Relaxed structures: F-43m GaAs(111)B on R-3m TlSbTe2(0001)

8 cells of GaAs(111)B on 6 of TlSbTe2(0001), with [10-1] along [1-100]; the film is strained by −3.6% and −3.6% in the plane and +1.8% along its normal. The learned potential PET-MAD placed the film on the substrate, for up to three pairs of terminations. DFT then relaxed up to 6 Å on each side of the interface, with the rest of the substrate held and the rest of the film rigid, and the same atoms of each slab alone.

The interface (56 As, 56 Ga, 18 Sb, 36 Te and 18 Tl atoms), relaxed in r2SCAN+rVV10:
184
Lattice="-6.6729 -3.8526 0 6.6729 -11.5577 0 0 0 60.48" pbc="T T F"
Tl 2.249 -11.554 7.495
Tl 0.025 -7.701 7.495
Tl -2.199 -3.849 7.495
Te -0.013 -12.846 9.396
Te -2.237 -8.994 9.396
Te 2.241 -8.985 9.446
Te -4.461 -5.141 9.396
Te 0.017 -5.132 9.446
Te -2.207 -1.28 9.446
Sb -0.025 -10.287 11.005
Sb -2.25 -6.435 11.005
Sb -4.474 -2.582 11.005
Sb 4.395 -10.31 11.334
Sb 2.171 -6.457 11.334
Sb -0.054 -2.605 11.334
Te 2.224 -11.558 12.919
Te 0 -7.705 12.919
Te 4.449 -7.705 12.919
Te -2.224 -3.853 12.919
Te 2.224 -3.853 12.919
Te 0 0 12.919
Tl 0 -12.842 15.081
Tl -2.224 -8.989 15.081
Tl 2.224 -8.989 15.081
Tl -4.449 -5.137 15.081
Tl 0 -5.137 15.081
Tl -2.224 -1.284 15.081
Te 0 -10.274 17.242
Te 4.449 -10.274 17.242
Te -2.224 -6.421 17.242
Te 2.224 -6.421 17.242
Te -4.449 -2.568 17.242
Te 0 -2.568 17.242
Sb 2.224 -11.558 18.958
Sb 0 -7.705 18.958
Sb 4.449 -7.705 18.958
Sb -2.224 -3.853 18.958
Sb 2.224 -3.853 18.958
Sb 0 0 18.958
Te 0 -12.842 20.674
Te -2.224 -8.989 20.674
Te 2.224 -8.989 20.674
Te -4.449 -5.137 20.674
Te 0 -5.137 20.674
Te -2.224 -1.284 20.674
Tl 0 -10.274 22.836
Tl 4.449 -10.274 22.836
Tl -2.224 -6.421 22.836
Tl 2.224 -6.421 22.836
Tl -4.449 -2.568 22.836
Tl 0 -2.568 22.836
Te 2.301 -11.561 25.024
Te -2.207 -11.499 24.956
Te 2.2 -3.886 24.992
Te 0 -0.016 24.972
Te -0.03 -7.654 25.11
Te -2.152 -3.897 25.113
Sb -2.173 -8.964 26.585
Sb -0.013 -12.855 26.653
Sb -4.457 -5.136 26.724
Sb 4.368 -12.713 26.852
Sb -0.177 -5.213 26.87
Sb 2.296 -9.066 26.982
Te 0.016 -10.332 28.348
Te 2.134 -14.143 28.375
Te -2.316 -6.407 28.447
Te 4.526 -10.229 28.515
Te 0.084 -2.426 28.709
Te 2.107 -6.709 28.834
Tl 2.188 -11.643 30.468
Tl -1.958 -8.935 30.5
Tl -2.453 -3.816 30.552
Ga 1.951 -7.591 31.339
Ga 0.654 -1.912 31.301
As -0.275 -11.548 32.537
As -3.777 -5.792 32.73
As 3.042 -13.48 32.805
As 6.387 -11.62 32.794
As 2.944 -9.551 32.765
As -0.173 -7.726 32.818
As -0.284 -3.733 32.851
As 2.99 -5.888 32.963
Ga 5.259 -9.53 33.546
Ga -1.416 -5.786 33.559
Ga 1.819 -11.593 33.745
Ga -1.326 -9.761 33.723
Ga 1.918 -3.889 33.811
Ga -4.761 -3.81 33.802
Ga -1.478 -1.87 33.866
Ga 1.935 -7.778 34.09
As 5.253 -9.651 36.098
As -1.423 -5.786 36.099
As 1.92 -11.556 36.194
As -1.412 -9.637 36.178
As -4.749 -3.863 36.232
As 1.926 -3.869 36.232
As -1.419 -1.935 36.27
As 1.917 -7.72 36.406
Ga 0.808 -13.495 37.092
Ga 4.144 -11.569 37.092
Ga 0.808 -9.643 37.092
Ga -2.529 -7.716 37.092
Ga 4.144 -7.716 37.092
Ga 0.808 -5.79 37.092
Ga -2.529 -3.864 37.092
Ga 0.808 -1.938 37.092
As 0.808 -13.496 39.534
As 4.144 -11.569 39.534
As 0.808 -9.643 39.534
As -2.529 -7.717 39.534
As 4.144 -7.717 39.534
As 0.808 -5.791 39.534
As -2.529 -3.864 39.534
As 0.808 -1.938 39.534
Ga 3.032 -13.495 40.412
Ga -0.304 -11.569 40.412
Ga 6.369 -11.569 40.412
Ga 3.032 -9.643 40.412
Ga -0.304 -7.716 40.412
Ga -3.641 -5.79 40.412
Ga 3.032 -5.79 40.412
Ga -0.304 -3.864 40.412
As 3.032 -13.496 42.854
As -0.304 -11.569 42.854
As 6.368 -11.569 42.854
As 3.032 -9.643 42.854
As -0.305 -7.717 42.854
As -3.641 -5.791 42.854
As 3.032 -5.791 42.854
As -0.305 -3.864 42.854
Ga 1.92 -11.569 43.731
Ga -1.416 -9.643 43.731
Ga 5.256 -9.643 43.731
Ga 1.92 -7.716 43.731
Ga -1.416 -5.79 43.731
Ga -4.753 -3.864 43.731
Ga 1.92 -3.864 43.731
Ga -1.416 -1.938 43.731
As 1.92 -11.569 46.174
As -1.417 -9.643 46.174
As 5.256 -9.643 46.174
As 1.92 -7.717 46.174
As -1.417 -5.791 46.174
As -4.753 -3.864 46.174
As 1.92 -3.864 46.174
As -1.417 -1.938 46.174
Ga 0.808 -13.495 47.051
Ga 4.144 -11.569 47.051
Ga 0.808 -9.643 47.051
Ga -2.529 -7.716 47.051
Ga 4.144 -7.716 47.051
Ga 0.808 -5.79 47.051
Ga -2.529 -3.864 47.051
Ga 0.808 -1.938 47.051
As 0.8 -13.498 49.475
As 4.153 -11.561 49.475
As 0.809 -9.645 49.508
As -2.52 -7.708 49.475
As 4.152 -7.729 49.475
As 0.8 -5.793 49.475
As -2.521 -3.876 49.475
As 0.809 -1.94 49.508
Ga 3.036 -13.496 50.313
Ga 3.036 -5.791 50.313
Ga -0.307 -11.582 50.41
Ga 6.366 -11.56 50.41
Ga 3.046 -9.645 50.408
Ga -0.307 -7.707 50.41
Ga -3.627 -5.792 50.408
Ga -0.307 -3.877 50.41
As 3.029 -13.5 52.802
As 3.029 -5.795 52.802
As -0.486 -11.881 52.881
As 6.193 -11.274 52.884
As 3.38 -9.653 52.88
As -0.48 -7.421 52.884
As -3.293 -5.801 52.88
As -0.486 -4.176 52.881
Ga 1.825 -11.424 52.979
Ga -1.242 -9.651 52.98
Ga 1.833 -7.876 52.977
Ga -4.84 -4.024 52.977
Ga 1.825 -3.719 52.979
Ga -1.243 -1.946 52.98

The strained slab of F-43m GaAs(111)B alone (56 As and 56 Ga atoms), relaxed in r2SCAN+rVV10:
112
Lattice="-6.6729 -3.8526 0 6.6729 -11.5577 0 0 0 34.56" pbc="T T F"
Ga 0.813 -9.627 6.641
Ga 0.812 -1.922 6.639
As 3.044 -13.497 7.623
As 3.044 -5.792 7.623
As 6.427 -11.652 7.938
As -0.236 -11.473 7.931
As 2.931 -9.645 7.937
As -0.246 -7.799 7.939
As -3.742 -5.792 7.936
As -0.236 -3.768 7.93
Ga 5.262 -9.633 8.483
Ga -1.411 -5.779 8.483
Ga 2.013 -11.715 8.836
Ga -1.571 -9.642 8.837
Ga 2.011 -7.572 8.838
Ga 2.013 -4.01 8.835
Ga -4.662 -3.72 8.837
Ga -1.57 -1.937 8.837
As 5.266 -9.639 11.069
As -1.407 -5.786 11.069
As 1.932 -11.57 11.25
As 1.932 -3.865 11.249
As -1.41 -9.64 11.252
As 1.932 -7.71 11.253
As -4.741 -3.858 11.253
As -1.41 -1.935 11.252
Ga 0.818 -13.493 12.085
Ga 4.155 -11.566 12.085
Ga 0.818 -9.64 12.085
Ga -2.518 -7.714 12.085
Ga 4.155 -7.714 12.085
Ga 0.818 -5.788 12.085
Ga -2.518 -3.861 12.085
Ga 0.818 -1.935 12.085
As 0.818 -13.493 14.527
As 4.154 -11.567 14.527
As 0.818 -9.641 14.527
As -2.519 -7.714 14.527
As 4.154 -7.714 14.527
As 0.818 -5.788 14.527
As -2.518 -3.862 14.527
As 0.818 -1.935 14.527
Ga 3.042 -13.493 15.404
Ga -0.294 -11.566 15.404
Ga 6.379 -11.566 15.404
Ga 3.042 -9.64 15.404
Ga -0.294 -7.714 15.404
Ga -3.63 -5.788 15.404
Ga 3.042 -5.788 15.404
Ga -0.294 -3.861 15.404
As 3.042 -13.493 17.847
As -0.294 -11.567 17.847
As 6.379 -11.567 17.847
As 3.042 -9.641 17.847
As -0.294 -7.714 17.847
As -3.631 -5.788 17.847
As 3.042 -5.788 17.847
As -0.294 -3.862 17.847
Ga 1.93 -11.566 18.724
Ga -1.406 -9.64 18.724
Ga 5.267 -9.64 18.724
Ga 1.93 -7.714 18.724
Ga -1.406 -5.788 18.724
Ga -4.743 -3.861 18.724
Ga 1.93 -3.861 18.724
Ga -1.406 -1.935 18.724
As 1.93 -11.567 21.166
As -1.406 -9.641 21.166
As 5.266 -9.641 21.166
As 1.93 -7.714 21.166
As -1.406 -5.788 21.166
As -4.743 -3.862 21.166
As 1.93 -3.862 21.166
As -1.406 -1.935 21.166
Ga 0.818 -13.493 22.044
Ga 4.155 -11.566 22.044
Ga 0.818 -9.64 22.044
Ga -2.518 -7.714 22.044
Ga 4.155 -7.714 22.044
Ga 0.818 -5.788 22.044
Ga -2.518 -3.861 22.044
Ga 0.818 -1.935 22.044
As 0.81 -13.495 24.467
As 4.163 -11.558 24.467
As 0.819 -9.643 24.501
As -2.51 -7.706 24.467
As 4.162 -7.726 24.467
As 0.81 -5.79 24.467
As -2.511 -3.874 24.467
As 0.819 -1.937 24.501
Ga 3.046 -13.494 25.306
Ga 3.046 -5.789 25.306
Ga -0.297 -11.579 25.402
Ga 6.377 -11.557 25.403
Ga 3.056 -9.642 25.4
Ga -0.296 -7.705 25.403
Ga -3.617 -5.79 25.4
Ga -0.297 -3.874 25.402
As 3.039 -13.497 27.794
As 3.039 -5.792 27.794
As -0.476 -11.878 27.874
As 6.203 -11.271 27.876
As 3.39 -9.651 27.872
As -0.469 -7.419 27.876
As -3.283 -5.798 27.872
As -0.476 -4.173 27.874
Ga 1.835 -11.421 27.971
Ga -1.232 -9.649 27.972
Ga 1.843 -7.874 27.97
Ga -4.83 -4.021 27.97
Ga 1.835 -3.716 27.971
Ga -1.232 -1.943 27.972

The interface (56 As, 56 Ga, 18 Sb, 36 Te and 18 Tl atoms), relaxed in r2SCAN+rVV10:
184
Lattice="-6.6729 -3.8526 0 6.6729 -11.5577 0 0 0 61.44" pbc="T T F"
Tl 2.249 -11.554 6.646
Tl 0.025 -7.701 6.646
Tl -2.199 -3.849 6.646
Te -0.013 -12.846 8.547
Te -2.237 -8.994 8.547
Te -4.461 -5.141 8.547
Te 2.241 -8.985 8.598
Te 0.017 -5.132 8.598
Te -2.207 -1.28 8.598
Sb -0.025 -10.287 10.156
Sb -2.25 -6.435 10.156
Sb -4.474 -2.582 10.156
Sb 4.395 -10.31 10.485
Sb 2.171 -6.457 10.485
Sb -0.054 -2.605 10.485
Te 2.224 -11.558 12.071
Te 0 -7.705 12.071
Te 4.449 -7.705 12.071
Te -2.224 -3.853 12.071
Te 2.224 -3.853 12.071
Te 0 0 12.071
Tl 0 -12.842 14.232
Tl -2.224 -8.989 14.232
Tl 2.224 -8.989 14.232
Tl -4.449 -5.137 14.232
Tl 0 -5.137 14.232
Tl -2.224 -1.284 14.232
Te 0 -10.274 16.394
Te 4.449 -10.274 16.394
Te -2.224 -6.421 16.394
Te 2.224 -6.421 16.394
Te -4.449 -2.568 16.394
Te 0 -2.568 16.394
Sb 2.224 -11.558 18.11
Sb 0 -7.705 18.11
Sb 4.449 -7.705 18.11
Sb -2.224 -3.853 18.11
Sb 2.224 -3.853 18.11
Sb 0 0 18.11
Te 0 -12.842 19.826
Te -2.224 -8.989 19.826
Te 2.224 -8.989 19.826
Te -4.449 -5.137 19.826
Te 0 -5.137 19.826
Te -2.224 -1.284 19.826
Tl 0 -10.274 21.988
Tl 4.449 -10.274 21.988
Tl -2.224 -6.421 21.988
Tl 2.224 -6.421 21.988
Tl -4.449 -2.568 21.988
Tl 0 -2.568 21.988
Te 6.663 -11.55 24.119
Te -4.439 -7.705 24.141
Te 0.024 -7.7 24.112
Te 4.45 -7.725 24.117
Te -2.203 -3.833 24.108
Te 2.211 -11.567 24.152
Sb 0.042 -12.806 25.784
Sb -2.205 -9.005 25.771
Sb -4.431 -5.115 25.764
Sb 4.456 -12.821 26.015
Sb 2.231 -9.002 26.027
Sb 0.006 -5.148 25.965
Te -2.298 -6.479 27.512
Te 2.171 -14.101 27.599
Te 0.001 -10.331 27.608
Te 2.265 -6.392 27.587
Te 0.064 -2.541 27.58
Te 4.418 -10.289 27.667
Tl -2.201 -3.89 29.404
Tl -0.027 -7.675 29.542
Tl 2.235 -11.575 29.753
As 5.508 -9.604 31.746
As -1.195 -9.748 31.839
As -4.381 -3.888 31.849
As 2.288 -7.774 31.853
As -1.21 -2.03 31.864
As -1.174 -5.73 31.951
Ga 0.859 -13.876 32.955
Ga 4.841 -11.556 32.964
Ga 0.881 -9.355 32.984
Ga -1.844 -7.77 33.006
Ga 4.453 -7.796 32.955
Ga 0.914 -6.197 33.009
Ga -2.279 -3.85 33.049
Ga 0.869 -1.597 32.967
As 1.097 -13.511 35.362
As 4.401 -11.594 35.368
As 1.096 -9.704 35.385
As -2.279 -7.75 35.395
As 4.427 -7.756 35.387
As 1.109 -5.803 35.396
As -2.252 -3.894 35.449
As 1.093 -1.988 35.368
Ga -0.042 -11.612 36.273
Ga 3.32 -9.662 36.273
Ga -0.024 -7.752 36.258
Ga -3.369 -5.813 36.278
Ga 3.33 -5.848 36.278
Ga -0.031 -3.892 36.277
Ga -3.362 -1.967 36.274
Ga -0.027 -0.041 36.255
As -0.024 -11.605 38.711
As 3.313 -9.679 38.711
As -0.024 -7.753 38.711
As -3.36 -5.826 38.711
As 3.313 -5.827 38.711
As -0.024 -3.9 38.711
As -3.36 -1.974 38.711
As -0.024 -0.048 38.711
Ga 2.201 -11.605 39.588
Ga -1.135 -9.679 39.588
Ga 5.537 -9.679 39.588
Ga 2.201 -7.752 39.588
Ga -1.135 -5.826 39.588
Ga -4.472 -3.9 39.588
Ga 2.201 -3.9 39.588
Ga -1.135 -1.973 39.588
As 2.201 -11.605 42.03
As -1.136 -9.679 42.03
As 5.537 -9.679 42.03
As 2.201 -7.753 42.03
As -1.136 -5.827 42.03
As -4.472 -3.9 42.03
As 2.201 -3.9 42.03
As -1.136 -1.974 42.03
Ga 1.089 -13.531 42.908
Ga 4.425 -11.605 42.908
Ga 1.089 -9.679 42.908
Ga -2.248 -7.752 42.908
Ga 4.425 -7.752 42.908
Ga 1.089 -5.826 42.908
Ga -2.248 -3.9 42.908
Ga 1.089 -1.973 42.908
As 1.089 -13.532 45.35
As 4.425 -11.605 45.35
As 1.088 -9.679 45.35
As -2.248 -7.753 45.35
As 4.425 -7.753 45.35
As 1.089 -5.826 45.35
As -2.248 -3.9 45.35
As 1.089 -1.974 45.35
Ga -0.023 -11.605 46.227
Ga 3.313 -9.679 46.227
Ga -0.023 -7.752 46.227
Ga -3.36 -5.826 46.227
Ga 3.313 -5.826 46.227
Ga -0.023 -3.9 46.227
Ga -3.36 -1.973 46.227
Ga -0.023 -0.047 46.227
As -0.024 -11.605 48.67
As 3.313 -9.679 48.67
As -0.024 -7.753 48.67
As -3.36 -5.826 48.67
As 3.313 -5.827 48.67
As -0.024 -3.9 48.67
As -3.36 -1.974 48.67
As -0.024 -0.048 48.67
Ga 5.539 -9.678 49.225
Ga -1.134 -5.825 49.225
Ga 2.215 -11.629 49.649
Ga -1.163 -9.679 49.649
Ga 2.214 -7.729 49.649
Ga -4.458 -3.876 49.649
Ga 2.215 -3.924 49.649
Ga -1.163 -1.973 49.649
As 5.526 -9.689 51.498
As -1.146 -5.836 51.498
As 2.252 -11.711 52.215
As -1.253 -9.683 52.217
As 2.256 -7.652 52.216
As 2.252 -4.006 52.215
As -4.417 -3.8 52.216
As -1.253 -1.978 52.217
Ga 1.087 -9.681 52.425
Ga 1.087 -1.976 52.425
Ga 0.719 -13.535 52.996
Ga 4.601 -11.3 53.006
Ga 4.605 -8.07 53.003
Ga -2.072 -7.448 53.006
Ga 0.719 -5.83 52.996
Ga -2.067 -4.218 53.003
As 5.536 -9.685 54.759
As -1.137 -5.833 54.759

The strained slab of F-43m GaAs(111)B alone (56 As and 56 Ga atoms), relaxed in r2SCAN+rVV10:
112
Lattice="-6.6729 -3.8526 0 6.6729 -11.5577 0 0 0 36" pbc="T T F"
As -1.192 -9.757 6.576
As 5.49 -9.601 6.581
As 2.297 -7.741 6.577
As -1.183 -5.748 6.581
As -4.376 -3.888 6.577
As -1.192 -2.052 6.576
Ga 0.86 -13.922 7.71
Ga 4.878 -11.604 7.711
Ga 0.859 -9.279 7.699
Ga -1.795 -7.752 7.711
Ga 4.426 -7.753 7.734
Ga 0.86 -6.217 7.71
Ga -2.247 -3.9 7.734
Ga 0.859 -1.574 7.699
As 1.11 -13.493 10.103
As 4.384 -11.604 10.104
As 1.108 -9.708 10.097
As -2.289 -7.751 10.104
As 4.426 -7.751 10.145
As 1.11 -5.787 10.103
As -2.247 -3.898 10.145
As 1.108 -2.003 10.097
Ga -0.041 -11.6 10.999
Ga 3.321 -9.66 10.999
Ga -0.024 -7.748 10.958
Ga -3.352 -5.807 10.999
Ga 3.323 -5.842 11.001
Ga -0.041 -3.895 10.999
Ga -3.35 -1.989 11.001
Ga -0.024 -0.043 10.958
As -0.021 -11.601 13.429
As 3.316 -9.675 13.429
As -0.021 -7.749 13.429
As -3.357 -5.823 13.429
As 3.316 -5.823 13.429
As -0.02 -3.896 13.429
As -3.357 -1.97 13.429
As -0.02 -0.044 13.429
Ga 2.204 -11.601 14.307
Ga -1.132 -9.675 14.307
Ga 5.54 -9.675 14.307
Ga 2.204 -7.748 14.307
Ga -1.132 -5.822 14.307
Ga -4.469 -3.896 14.307
Ga 2.204 -3.896 14.307
Ga -1.132 -1.969 14.307
As 2.204 -11.601 16.749
As -1.133 -9.675 16.749
As 5.54 -9.675 16.749
As 2.204 -7.749 16.749
As -1.133 -5.823 16.749
As -4.469 -3.896 16.749
As 2.204 -3.896 16.749
As -1.133 -1.97 16.749
Ga 1.092 -13.527 17.626
Ga 4.428 -11.601 17.626
Ga 1.092 -9.675 17.626
Ga -2.245 -7.748 17.626
Ga 4.428 -7.748 17.626
Ga 1.092 -5.822 17.626
Ga -2.245 -3.896 17.626
Ga 1.092 -1.969 17.626
As 1.092 -13.528 20.068
As 4.428 -11.601 20.068
As 1.092 -9.675 20.068
As -2.245 -7.749 20.068
As 4.428 -7.749 20.068
As 1.092 -5.823 20.068
As -2.245 -3.896 20.068
As 1.092 -1.97 20.068
Ga -0.02 -11.601 20.946
Ga 3.316 -9.675 20.946
Ga -0.02 -7.748 20.946
Ga -3.357 -5.822 20.946
Ga 3.316 -5.822 20.946
Ga -0.02 -3.896 20.946
Ga -3.357 -1.969 20.946
Ga -0.02 -0.043 20.946
As -0.021 -11.601 23.388
As 3.316 -9.675 23.388
As -0.021 -7.749 23.388
As -3.357 -5.823 23.388
As 3.316 -5.823 23.388
As -0.02 -3.896 23.388
As -3.357 -1.97 23.388
As -0.02 -0.044 23.388
Ga 5.542 -9.674 23.943
Ga -1.131 -5.821 23.943
Ga 2.218 -11.625 24.367
Ga -1.16 -9.675 24.368
Ga 2.218 -7.725 24.367
Ga -4.455 -3.873 24.367
Ga 2.218 -3.92 24.367
Ga -1.16 -1.969 24.368
As 5.529 -9.685 26.216
As -1.143 -5.832 26.216
As 2.255 -11.707 26.933
As -1.25 -9.679 26.936
As 2.259 -7.649 26.935
As 2.255 -4.002 26.933
As -4.414 -3.796 26.935
As -1.25 -1.974 26.936
Ga 1.09 -9.677 27.144
Ga 1.09 -1.972 27.144
Ga 0.722 -13.531 27.715
Ga 4.604 -11.297 27.724
Ga 4.609 -8.066 27.721
Ga -2.069 -7.444 27.724
Ga 0.722 -5.826 27.715
Ga -2.064 -4.214 27.721
As 5.539 -9.681 29.478
As -1.134 -5.829 29.478
